Relaxed structures: F-43m GaAs(110) on P6322 CaTa4O11(11-20)

6 cells of GaAs(110) on 1 of CaTa4O11(11-20), with [001] along [1-100]; the film is strained by +2.4% and −4.9% in the plane and +1.6% along its normal. The learned potential PET-MAD placed the film on the substrate, for up to three pairs of terminations. DFT then relaxed up to 6 Å on each side of the interface, with the rest of the substrate held and the rest of the film rigid, and the same atoms of each slab alone.

The interface (72 As, 12 Ca, 72 Ga, 132 O and 48 Ta atoms), relaxed in r2SCAN+rVV10:
336
Lattice="10.7429 0 0 0 12.2757 0 0 0 56" pbc="T T F"
O 5.37 0.006 6.647
O 3.036 1.627 6.74
O 7.697 10.645 6.745
O 7.832 1.821 7.211
O 2.901 10.46 7.202
Ta 3.602 0.031 7.345
Ta 7.137 12.245 7.346
O 10.485 1.807 7.467
O 0.252 10.463 7.466
O 4.649 6.042 7.838
O 6.097 6.24 7.838
Ta 10.742 12.272 7.976
Ca 1.851 3.229 8.205
Ca 8.885 9.044 8.208
O 1.816 5.648 8.27
O 8.926 6.63 8.27
O 1.81 0.277 8.42
Ta 8.912 2.917 8.425
Ta 1.831 9.356 8.422
O 8.928 11.999 8.424
O 10.365 4.225 8.578
O 0.378 8.052 8.58
O 7.659 4.176 9.049
O 3.086 8.096 9.042
O 4.067 0.08 9.188
Ta 0.002 6.137 9.157
O 6.657 12.199 9.181
Ta 3.465 6.107 9.376
Ta 7.286 6.167 9.376
O 3.392 4.188 9.843
O 7.35 8.088 9.844
O 8.831 1.957 9.991
O 1.916 10.316 9.988
O 0.001 12.274 9.959
O 5.372 6.136 10.134
Ta 2.008 0.11 10.424
O 2.268 1.956 10.411
O 8.469 10.322 10.414
Ta 8.736 12.165 10.427
O 9.465 6.08 10.642
O 1.272 6.192 10.646
Ta 5.371 0 10.709
O 5.07 1.913 10.884
O 5.671 10.361 10.885
O 7.167 0.5 11.443
O 7.213 5.664 11.391
O 3.528 6.615 11.388
O 3.574 11.776 11.445
Ta 3.614 3.138 11.479
Ta 7.125 9.136 11.479
Ca 7.158 3.138 11.551
Ca 3.582 9.139 11.552
O 5.093 4.186 12.121
O 5.646 8.091 12.123
O 1.324 0.019 12.193
O 9.418 12.26 12.195
Ta 5.371 6.138 12.31
O 2.318 4.222 12.44
O 8.425 8.054 12.44
Ta 1.932 6.138 12.555
Ta 8.811 6.138 12.555
O 8.717 4.222 12.947
O 2.026 8.054 12.947
O 5.371 0 13.005
O 3.346 1.916 13.033
O 0 6.138 12.975
O 7.397 10.359 13.033
Ta 3.439 0 13.425
Ta 7.303 0 13.425
O 7.69 1.916 13.54
O 3.053 10.359 13.54
Ta 0 0 13.67
O 4.041 6.138 13.773
O 6.702 6.138 13.773
O 10.45 1.916 13.947
O 0.293 10.359 13.947
O 1.79 0.428 14.541
Ca 1.79 3.069 14.541
Ta 8.952 3.069 14.541
O 1.79 5.71 14.541
O 8.952 6.566 14.541
Ta 1.79 9.207 14.541
Ca 8.952 9.207 14.541
O 8.952 11.848 14.541
O 10.45 4.222 15.134
O 0.293 8.054 15.134
O 4.041 0 15.309
O 6.702 0 15.309
Ta 0 6.138 15.411
O 7.69 4.222 15.541
O 3.053 8.054 15.541
Ta 3.439 6.138 15.656
Ta 7.303 6.138 15.656
O 3.346 4.222 16.048
O 7.397 8.054 16.048
O 0 0 16.106
O 8.717 1.916 16.134
O 5.371 6.138 16.076
O 2.026 10.359 16.134
Ta 1.932 0 16.526
Ta 8.811 0 16.526
O 2.318 1.916 16.642
O 8.425 10.359 16.642
Ta 5.371 0 16.772
O 1.33 6.138 16.874
O 9.413 6.138 16.874
O 5.079 1.916 17.049
O 5.664 10.359 17.049
O 7.162 0.428 17.642
Ta 3.581 3.069 17.642
Ca 7.162 3.069 17.642
O 7.162 5.71 17.642
O 3.581 6.566 17.642
Ca 3.581 9.207 17.642
Ta 7.162 9.207 17.642
O 3.581 11.848 17.642
O 5.079 4.222 18.235
O 5.664 8.054 18.235
O 1.33 0 18.41
O 9.413 0 18.41
Ta 5.371 6.138 18.512
O 2.318 4.222 18.642
O 8.425 8.054 18.642
Ta 1.932 6.138 18.757
Ta 8.811 6.138 18.757
O 8.717 4.222 19.149
O 2.026 8.054 19.149
O 5.371 0 19.207
O 3.346 1.916 19.235
O 0 6.138 19.178
O 7.397 10.359 19.235
Ta 3.439 0 19.628
Ta 7.303 0 19.628
O 3.083 10.34 19.742
O 7.686 1.941 19.75
Ta 10.707 12.267 19.926
O 4.095 6.162 19.983
O 6.759 6.157 19.958
O 10.438 1.916 20.123
O 0.302 10.332 20.154
Ca 1.763 2.932 20.696
O 1.857 5.712 20.705
O 8.984 6.609 20.715
Ca 8.983 9.322 20.744
O 1.74 0.424 20.776
Ta 8.96 3.002 20.77
Ta 1.799 9.262 20.759
O 8.965 11.858 20.824
O 10.475 4.208 21.248
O 6.542 12.248 21.34
O 0.347 8.037 21.357
O 3.971 0.104 21.496
Ta 0.064 6.112 21.485
O 7.653 4.21 21.757
Ta 7.378 6.092 21.812
Ta 3.465 6.22 21.837
O 3.122 8.066 21.791
O 3.45 4.171 22.043
O 5.447 6.186 22.221
O 7.558 8.077 22.344
O 2.069 10.346 22.342
O 8.823 1.948 22.422
O 0.073 0.003 22.569
Ta 5.418 0.048 22.886
O 9.434 6.014 22.922
Ta 2.09 12.256 22.939
O 2.31 1.975 23.018
O 1.434 6.008 22.972
O 5.804 10.327 23.05
Ta 9.02 0.097 23.242
O 8.534 10.46 23.215
O 4.973 1.957 23.254
Ta 3.595 3.26 23.631
O 7.058 0.514 23.764
Ca 7.058 2.888 23.75
O 3.673 6.278 23.847
Ta 7.147 9.247 23.785
Ca 3.727 9.42 23.799
O 7.271 5.804 23.874
O 3.857 11.745 23.879
O 5.625 8.048 24.324
O 5.199 4.223 24.366
Ta 5.496 6.131 24.512
O 1.583 12.159 24.676
Ta 9.094 6.374 24.76
Ta 1.893 6.317 24.897
O 0.082 7.006 24.908
O 2.567 4.25 25.005
O 9.245 0.239 25.05
O 8.286 8.101 25.123
O 2.655 7.995 25.284
O 9.021 4.81 25.714
As 6.502 10.431 26.418
Ga 8.037 0.151 26.609
As 0.576 2.121 26.575
As 6.524 2.105 26.572
As 0.525 10.078 26.625
Ga 1.671 12.223 26.585
As 6.335 6.197 26.936
Ga 2.232 3.754 26.986
Ga 7.589 8.374 27.029
Ga 7.798 4.132 27.062
Ga 2.125 8.395 27.13
As 1.372 6.001 27.357
As 3.641 0.049 28.486
Ga 5.15 10.405 28.608
Ga 5.246 1.94 28.675
As 9.14 0.026 28.816
Ga 10.523 2.036 28.842
As 3.856 3.951 28.782
As 3.837 8.317 28.811
Ga 4.934 6.134 28.904
As 9.123 8.209 28.89
Ga 10.474 10.271 28.864
As 9.149 4.075 29.018
Ga 10.378 6.133 29.012
Ga 2.521 0.021 30.728
Ga 7.793 0.005 30.836
As 6.42 2.005 30.829
Ga 2.447 4.065 30.815
As 6.403 6.145 30.848
Ga 2.443 8.264 30.84
As 6.405 10.28 30.765
As 1.118 2.034 30.86
Ga 7.701 4.073 30.919
As 1.149 6.17 30.897
Ga 7.718 8.213 30.87
As 1.105 10.284 30.857
As 3.766 0.015 32.867
As 9.137 0.015 32.867
Ga 5.102 2.06 32.867
Ga 10.474 2.06 32.867
As 3.766 4.107 32.867
As 9.137 4.107 32.867
Ga 5.102 6.152 32.867
Ga 10.474 6.152 32.867
As 3.766 8.198 32.867
As 9.137 8.198 32.867
Ga 5.102 10.244 32.867
Ga 10.474 10.244 32.867
Ga 2.417 0.014 34.896
Ga 7.788 0.014 34.896
As 1.08 2.061 34.896
As 6.452 2.061 34.896
Ga 2.417 4.106 34.896
Ga 7.788 4.106 34.896
As 1.08 6.152 34.896
As 6.452 6.152 34.896
Ga 2.417 8.198 34.896
Ga 7.788 8.198 34.896
As 1.08 10.244 34.896
As 6.452 10.244 34.896
As 3.766 0.015 36.925
As 9.137 0.015 36.925
Ga 5.102 2.06 36.925
Ga 10.474 2.06 36.925
As 3.766 4.107 36.925
As 9.137 4.107 36.925
Ga 5.102 6.152 36.925
Ga 10.474 6.152 36.925
As 3.766 8.198 36.925
As 9.137 8.198 36.925
Ga 5.102 10.244 36.925
Ga 10.474 10.244 36.925
Ga 2.417 0.014 38.954
Ga 7.788 0.014 38.954
As 1.08 2.061 38.954
As 6.452 2.061 38.954
Ga 2.417 4.106 38.954
Ga 7.788 4.106 38.954
As 1.08 6.152 38.954
As 6.452 6.152 38.954
Ga 2.417 8.198 38.954
Ga 7.788 8.198 38.954
As 1.08 10.244 38.954
As 6.452 10.244 38.954
As 3.766 0.015 40.983
As 9.137 0.015 40.983
Ga 5.102 2.06 40.983
Ga 10.474 2.06 40.983
As 3.766 4.107 40.983
As 9.137 4.107 40.983
Ga 5.102 6.152 40.983
Ga 10.474 6.152 40.983
As 3.766 8.198 40.983
As 9.137 8.198 40.983
Ga 5.102 10.244 40.983
Ga 10.474 10.244 40.983
Ga 2.417 0.014 43.012
Ga 7.788 0.014 43.012
As 1.08 2.061 43.012
As 6.452 2.061 43.012
Ga 2.417 4.106 43.012
Ga 7.788 4.106 43.012
As 1.08 6.152 43.012
As 6.452 6.152 43.012
Ga 2.417 8.198 43.012
Ga 7.788 8.198 43.012
As 1.08 10.244 43.012
As 6.452 10.244 43.012
Ga 5.087 2.06 45.021
Ga 10.459 2.06 45.021
Ga 5.087 6.152 45.021
Ga 10.459 6.152 45.021
Ga 5.087 10.244 45.021
Ga 10.459 10.244 45.021
As 3.741 0.015 45.059
As 9.113 0.015 45.059
As 3.741 4.107 45.059
As 9.113 4.107 45.059
As 3.741 8.198 45.059
As 9.113 8.198 45.059
As 1.079 2.058 47.047
As 6.451 2.058 47.047
As 1.079 6.15 47.047
As 6.451 6.15 47.047
As 1.079 10.242 47.047
As 6.451 10.242 47.047
Ga 2.43 0.012 47.157
Ga 7.802 0.012 47.157
Ga 2.43 4.104 47.157
Ga 7.802 4.104 47.157
Ga 2.43 8.196 47.157
Ga 7.802 8.196 47.157
Ga 4.693 2.057 48.702
Ga 10.065 2.057 48.702
Ga 4.693 6.149 48.702
Ga 10.065 6.149 48.702
Ga 4.693 10.241 48.702
Ga 10.065 10.241 48.702
As 3.542 0.01 49.359
As 8.913 0.01 49.359
As 3.542 4.102 49.359
As 8.913 4.102 49.359
As 3.542 8.194 49.359
As 8.913 8.194 49.359

The strained slab of F-43m GaAs(110) alone (72 As and 72 Ga atoms), relaxed in r2SCAN+rVV10:
144
Lattice="10.7429 0 0 0 12.2757 0 0 0 35.84" pbc="T T F"
As 0.883 2.077 6.5
As 6.254 2.077 6.5
As 0.881 6.169 6.499
As 6.252 6.169 6.498
As 0.882 10.26 6.499
As 6.254 10.26 6.5
Ga 2.029 0.03 7.165
Ga 7.401 0.03 7.165
Ga 2.029 4.123 7.165
Ga 7.4 4.124 7.165
Ga 2.029 8.214 7.165
Ga 7.4 8.213 7.165
Ga 5.14 2.077 8.702
Ga 10.512 2.077 8.701
Ga 5.14 6.169 8.701
Ga 10.511 6.169 8.701
Ga 5.14 10.261 8.701
Ga 10.512 10.261 8.701
As 3.785 0.031 8.815
As 9.157 0.031 8.815
As 3.785 4.123 8.815
As 9.156 4.123 8.815
As 3.785 8.215 8.815
As 9.156 8.215 8.815
Ga 2.419 0.031 10.844
Ga 7.791 0.031 10.844
As 1.075 2.077 10.795
As 6.446 2.077 10.795
Ga 2.419 4.123 10.844
Ga 7.791 4.123 10.844
As 1.074 6.169 10.794
As 6.445 6.169 10.794
Ga 2.419 8.214 10.844
Ga 7.791 8.214 10.844
As 1.075 10.26 10.795
As 6.446 10.26 10.794
As 3.784 0.03 12.848
As 9.156 0.03 12.848
Ga 5.121 2.076 12.848
Ga 10.492 2.076 12.848
As 3.784 4.122 12.848
As 9.156 4.122 12.848
Ga 5.121 6.168 12.848
Ga 10.492 6.168 12.848
As 3.784 8.214 12.848
As 9.156 8.214 12.848
Ga 5.121 10.259 12.848
Ga 10.492 10.259 12.848
Ga 2.435 0.03 14.877
Ga 7.806 0.03 14.877
As 1.099 2.076 14.877
As 6.47 2.076 14.877
Ga 2.435 4.122 14.877
Ga 7.806 4.122 14.877
As 1.099 6.168 14.877
As 6.47 6.168 14.877
Ga 2.435 8.214 14.877
Ga 7.806 8.214 14.877
As 1.099 10.26 14.877
As 6.47 10.26 14.877
As 3.784 0.03 16.906
As 9.156 0.03 16.906
Ga 5.121 2.076 16.906
Ga 10.492 2.076 16.906
As 3.784 4.122 16.906
As 9.156 4.122 16.906
Ga 5.121 6.168 16.906
Ga 10.492 6.168 16.906
As 3.784 8.214 16.906
As 9.156 8.214 16.906
Ga 5.121 10.259 16.906
Ga 10.492 10.259 16.906
Ga 2.435 0.03 18.935
Ga 7.806 0.03 18.935
As 1.099 2.076 18.935
As 6.47 2.076 18.935
Ga 2.435 4.122 18.935
Ga 7.806 4.122 18.935
As 1.099 6.168 18.935
As 6.47 6.168 18.935
Ga 2.435 8.214 18.935
Ga 7.806 8.214 18.935
As 1.099 10.26 18.935
As 6.47 10.26 18.935
As 3.784 0.03 20.964
As 9.156 0.03 20.964
Ga 5.121 2.076 20.964
Ga 10.492 2.076 20.964
As 3.784 4.122 20.964
As 9.156 4.122 20.964
Ga 5.121 6.168 20.964
Ga 10.492 6.168 20.964
As 3.784 8.214 20.964
As 9.156 8.214 20.964
Ga 5.121 10.259 20.964
Ga 10.492 10.259 20.964
Ga 2.435 0.03 22.993
Ga 7.806 0.03 22.993
As 1.099 2.076 22.993
As 6.47 2.076 22.993
Ga 2.435 4.122 22.993
Ga 7.806 4.122 22.993
As 1.099 6.168 22.993
As 6.47 6.168 22.993
Ga 2.435 8.214 22.993
Ga 7.806 8.214 22.993
As 1.099 10.26 22.993
As 6.47 10.26 22.993
As 3.76 0.03 25.04
As 9.131 0.03 25.04
Ga 5.106 2.076 25.002
Ga 10.477 2.076 25.002
As 3.76 4.122 25.04
As 9.131 4.122 25.04
Ga 5.106 6.168 25.002
Ga 10.477 6.168 25.002
As 3.76 8.214 25.04
As 9.131 8.214 25.04
Ga 5.106 10.26 25.002
Ga 10.477 10.26 25.002
As 1.098 2.074 27.028
As 6.469 2.074 27.028
As 1.098 6.166 27.028
As 6.469 6.166 27.028
As 1.098 10.258 27.028
As 6.469 10.258 27.028
Ga 2.449 0.028 27.137
Ga 7.82 0.028 27.137
Ga 2.449 4.12 27.137
Ga 7.82 4.12 27.137
Ga 2.449 8.212 27.137
Ga 7.82 8.212 27.137
Ga 4.712 2.073 28.683
Ga 10.083 2.073 28.683
Ga 4.712 6.165 28.683
Ga 10.083 6.165 28.683
Ga 4.712 10.257 28.683
Ga 10.083 10.257 28.683
As 3.56 0.026 29.34
As 8.931 0.026 29.34
As 3.56 4.118 29.34
As 8.931 4.118 29.34
As 3.56 8.209 29.34
As 8.931 8.209 29.34

The interface (72 As, 12 Ca, 72 Ga, 132 O and 48 Ta atoms), relaxed in r2SCAN+rVV10:
336
Lattice="10.7429 0 0 0 12.2757 0 0 0 57.6" pbc="T T F"
O 4.411 1.654 7.268
O 6.337 10.621 7.273
O 9.409 5.312 7.39
O 1.32 6.941 7.385
Ta 5.375 -0.001 7.821
O 6.992 0.91 8.189
O 3.749 11.377 8.201
Ca 7.361 3.242 8.434
O 6.97 5.642 8.405
O 3.769 6.638 8.414
Ca 3.389 9.039 8.445
Ta 3.685 3.005 8.492
O 2.285 4.222 8.516
O 8.464 8.045 8.506
Ta 7.066 9.264 8.491
O 5.163 4.028 8.8
O 5.585 8.247 8.806
Ta 8.939 5.995 8.914
Ta 1.804 6.277 8.911
O 9.233 0.004 9.116
O 1.512 12.274 9.118
Ta 5.373 6.138 9.364
O 0.001 6.135 9.705
O 8.783 4.226 9.812
O 1.95 8.054 9.804
O 5.378 12.271 9.761
O 3.383 1.999 9.978
O 7.375 10.27 9.973
Ta 7.479 0.179 10.212
Ta 3.265 12.1 10.212
Ta -0.001 -0.001 10.287
O 7.626 2.018 10.428
O 3.116 10.26 10.431
O 10.436 1.911 10.738
O 4.226 5.542 10.748
O 6.528 6.726 10.746
O 0.307 10.365 10.736
O 1.796 5.721 11.279
O 8.953 6.561 11.282
O 1.792 0.446 11.378
Ta 9.021 3.133 11.427
Ta 1.722 9.14 11.425
O 8.951 11.832 11.377
Ca 1.727 3.035 11.523
Ca 9.018 9.238 11.528
O 6.713 0.038 12.069
O 10.499 4.184 12.063
Ta 0.004 6.138 12.144
O 0.245 8.094 12.066
O 4.034 12.24 12.07
O 7.66 4.26 12.307
O 3.085 8.014 12.302
Ta 3.416 6.071 12.454
Ta 7.337 6.202 12.456
O 0 0 12.918
O 8.717 1.916 12.946
O 3.262 4.186 12.905
O 5.371 6.138 12.888
O 7.478 8.091 12.903
O 2.026 10.359 12.946
Ta 1.932 0 13.338
Ta 8.811 0 13.338
O 2.318 1.916 13.453
O 8.425 10.359 13.453
Ta 5.371 0 13.583
O 1.33 6.138 13.685
O 9.413 6.138 13.685
O 5.079 1.916 13.86
O 5.664 10.359 13.86
O 7.162 0.428 14.453
Ta 3.581 3.069 14.453
Ca 7.162 3.069 14.453
O 7.162 5.71 14.453
O 3.581 6.566 14.453
Ca 3.581 9.207 14.453
Ta 7.162 9.207 14.453
O 3.581 11.848 14.453
O 5.079 4.222 15.046
O 5.664 8.054 15.046
O 1.33 0 15.221
O 9.413 0 15.221
Ta 5.371 6.138 15.323
O 2.318 4.222 15.454
O 8.425 8.054 15.454
Ta 1.932 6.138 15.569
Ta 8.811 6.138 15.569
O 5.371 0 16.019
O 3.346 1.916 16.047
O 8.717 4.222 15.961
O 0 6.138 15.989
O 2.026 8.054 15.961
O 7.397 10.359 16.047
Ta 3.439 0 16.439
Ta 7.303 0 16.439
O 7.69 1.916 16.554
O 3.053 10.359 16.554
Ta 0 0 16.684
O 4.041 6.138 16.787
O 6.702 6.138 16.787
O 10.45 1.916 16.961
O 0.293 10.359 16.961
O 1.79 0.428 17.555
Ca 1.79 3.069 17.555
Ta 8.952 3.069 17.555
O 1.79 5.71 17.555
O 8.952 6.566 17.555
Ta 1.79 9.207 17.555
Ca 8.952 9.207 17.555
O 8.952 11.848 17.555
O 10.45 4.222 18.148
O 0.293 8.054 18.148
O 4.041 0 18.322
O 6.702 0 18.322
Ta 0 6.138 18.425
O 7.69 4.222 18.555
O 3.053 8.054 18.555
Ta 3.439 6.138 18.67
Ta 7.303 6.138 18.67
O 0 0 19.12
O 8.717 1.916 19.148
O 3.346 4.222 19.062
O 5.371 6.138 19.09
O 7.397 8.054 19.062
O 2.026 10.359 19.148
Ta 1.932 0 19.54
Ta 8.811 0 19.54
O 2.318 1.916 19.655
O 8.425 10.359 19.655
Ta 5.371 0 19.785
O 1.33 6.138 19.888
O 9.413 6.138 19.888
O 5.079 1.916 20.062
O 5.664 10.359 20.062
O 7.177 5.67 20.608
O 3.579 6.586 20.635
O 7.146 0.396 20.669
Ca 7.162 3.031 20.658
Ta 3.58 3.063 20.681
Ca 3.562 9.245 20.713
Ta 7.157 9.224 20.66
O 3.612 11.865 20.721
O 5.093 4.225 21.21
O 5.655 8.062 21.207
O 1.233 12.178 21.331
Ta 5.405 6.143 21.408
O 9.346 12.219 21.488
O 8.474 8.053 21.628
O 2.349 4.257 21.709
Ta 8.799 6.123 21.76
Ta 1.941 6.189 21.779
O 8.72 4.253 22.19
O 10.739 6.208 22.216
O 3.476 1.909 22.256
O 2.131 8.035 22.304
O 7.376 10.291 22.267
O 5.504 12.232 22.452
O 7.74 1.918 22.7
Ta 7.459 12.224 22.731
O 6.822 6.219 22.844
Ta 3.666 12.272 22.771
O 4.069 6.116 22.888
O 3.218 10.354 22.938
Ta 0.068 12.162 22.854
O 10.392 1.826 23.131
O 0.507 10.251 23.138
Ca 9.254 9.132 23.51
O 1.848 0.585 23.586
Ta 8.971 2.988 23.757
Ca 1.912 3.129 23.81
O 1.766 5.786 23.84
O 9.083 11.45 23.753
O 8.982 6.599 23.872
Ta 1.99 9.206 24.023
O 10.448 4.228 24.25
O 0.359 8.015 24.519
O 7.142 0.178 24.585
Ta 0.044 6.107 24.552
O 3.867 0.098 24.697
Ta 3.71 6.056 24.746
O 7.631 4.174 24.765
Ta 7.278 5.968 24.788
O 2.928 7.844 25.013
O 0.133 12.227 25.005
O 3.417 4.312 25.05
O 5.502 6.509 25.075
O 8.841 2.011 25.419
Ta 8.918 0.105 25.543
Ta 2.114 0.172 25.465
O 2.082 10.467 25.485
O 2.061 1.973 26.025
O 7.923 6.856 26.28
O 8.225 11.144 26.687
As 0.258 5.155 27.163
As 5.358 9.039 27.424
As 5.295 0.764 27.461
As 10.583 9.026 27.538
Ga 1.322 2.823 27.587
As 5.313 4.999 27.6
As 10.632 0.769 27.738
Ga 6.73 7.044 27.806
Ga 6.712 11.028 27.861
Ga 6.37 2.858 27.989
Ga 1.256 7.168 28.104
Ga 1.103 10.932 28.199
Ga 4.207 0.88 29.625
As 2.757 2.888 29.627
As 8.216 2.879 29.624
Ga 9.529 4.976 29.599
Ga 4.309 9.036 29.598
Ga 4.172 4.899 29.702
As 8.198 6.993 29.74
As 2.911 7.008 29.806
Ga 9.525 9.037 29.755
As 2.897 11.063 29.772
Ga 9.47 0.758 29.871
As 8.119 11.033 29.854
As 5.493 0.864 31.736
Ga 1.5 2.894 31.728
Ga 6.883 2.897 31.744
As 0.14 4.93 31.682
As 0.174 0.841 31.8
As 5.501 4.912 31.759
Ga 1.484 6.983 31.783
Ga 6.852 6.951 31.775
As 0.151 9.023 31.772
As 5.503 9 31.754
Ga 1.497 11.056 31.782
Ga 6.794 11.06 31.836
Ga 4.175 0.837 33.792
Ga 9.547 0.837 33.792
As 2.839 2.883 33.792
As 8.21 2.883 33.792
Ga 4.175 4.929 33.792
Ga 9.547 4.929 33.792
As 2.839 6.975 33.792
As 8.21 6.975 33.792
Ga 4.175 9.021 33.792
Ga 9.547 9.021 33.792
As 2.839 11.067 33.792
As 8.21 11.067 33.792
As 0.153 0.837 35.822
As 5.525 0.837 35.822
Ga 1.489 2.883 35.822
Ga 6.861 2.883 35.822
As 0.153 4.929 35.822
As 5.525 4.929 35.822
Ga 1.489 6.975 35.822
Ga 6.861 6.975 35.822
As 0.153 9.021 35.822
As 5.525 9.021 35.822
Ga 1.489 11.066 35.822
Ga 6.861 11.066 35.822
Ga 4.175 0.837 37.851
Ga 9.547 0.837 37.851
As 2.839 2.883 37.851
As 8.21 2.883 37.851
Ga 4.175 4.929 37.851
Ga 9.547 4.929 37.851
As 2.839 6.975 37.851
As 8.21 6.975 37.851
Ga 4.175 9.021 37.851
Ga 9.547 9.021 37.851
As 2.839 11.067 37.851
As 8.21 11.067 37.851
As 0.153 0.837 39.88
As 5.525 0.837 39.88
Ga 1.489 2.883 39.88
Ga 6.861 2.883 39.88
As 0.153 4.929 39.88
As 5.525 4.929 39.88
Ga 1.489 6.975 39.88
Ga 6.861 6.975 39.88
As 0.153 9.021 39.88
As 5.525 9.021 39.88
Ga 1.489 11.066 39.88
Ga 6.861 11.066 39.88
Ga 4.175 0.837 41.909
Ga 9.547 0.837 41.909
As 2.839 2.883 41.909
As 8.21 2.883 41.909
Ga 4.175 4.929 41.909
Ga 9.547 4.929 41.909
As 2.839 6.975 41.909
As 8.21 6.975 41.909
Ga 4.175 9.021 41.909
Ga 9.547 9.021 41.909
As 2.839 11.067 41.909
As 8.21 11.067 41.909
As 0.153 0.837 43.938
As 5.525 0.837 43.938
Ga 1.489 2.883 43.938
Ga 6.861 2.883 43.938
As 0.153 4.929 43.938
As 5.525 4.929 43.938
Ga 1.489 6.975 43.938
Ga 6.861 6.975 43.938
As 0.153 9.021 43.938
As 5.525 9.021 43.938
Ga 1.489 11.066 43.938
Ga 6.861 11.066 43.938
Ga 4.16 0.837 45.946
Ga 9.532 0.837 45.946
Ga 4.16 4.929 45.946
Ga 9.532 4.929 45.946
Ga 4.16 9.021 45.946
Ga 9.532 9.021 45.946
As 2.814 2.883 45.984
As 8.186 2.883 45.984
As 2.814 6.975 45.984
As 8.186 6.975 45.984
As 2.814 11.067 45.984
As 8.186 11.067 45.984
As 0.152 0.835 47.972
As 5.524 0.835 47.972
As 0.152 4.927 47.972
As 5.524 4.927 47.972
As 0.152 9.018 47.972
As 5.524 9.018 47.972
Ga 1.503 2.881 48.082
Ga 6.875 2.881 48.082
Ga 1.503 6.973 48.082
Ga 6.875 6.973 48.082
Ga 1.503 11.065 48.082
Ga 6.875 11.065 48.082
Ga 3.766 0.834 49.627
Ga 9.138 0.834 49.627
Ga 3.766 4.926 49.627
Ga 9.138 4.926 49.627
Ga 3.766 9.018 49.627
Ga 9.138 9.018 49.627
As 2.614 2.879 50.284
As 7.986 2.879 50.284
As 2.614 6.97 50.284
As 7.986 6.97 50.284
As 2.614 11.062 50.284
As 7.986 11.062 50.284
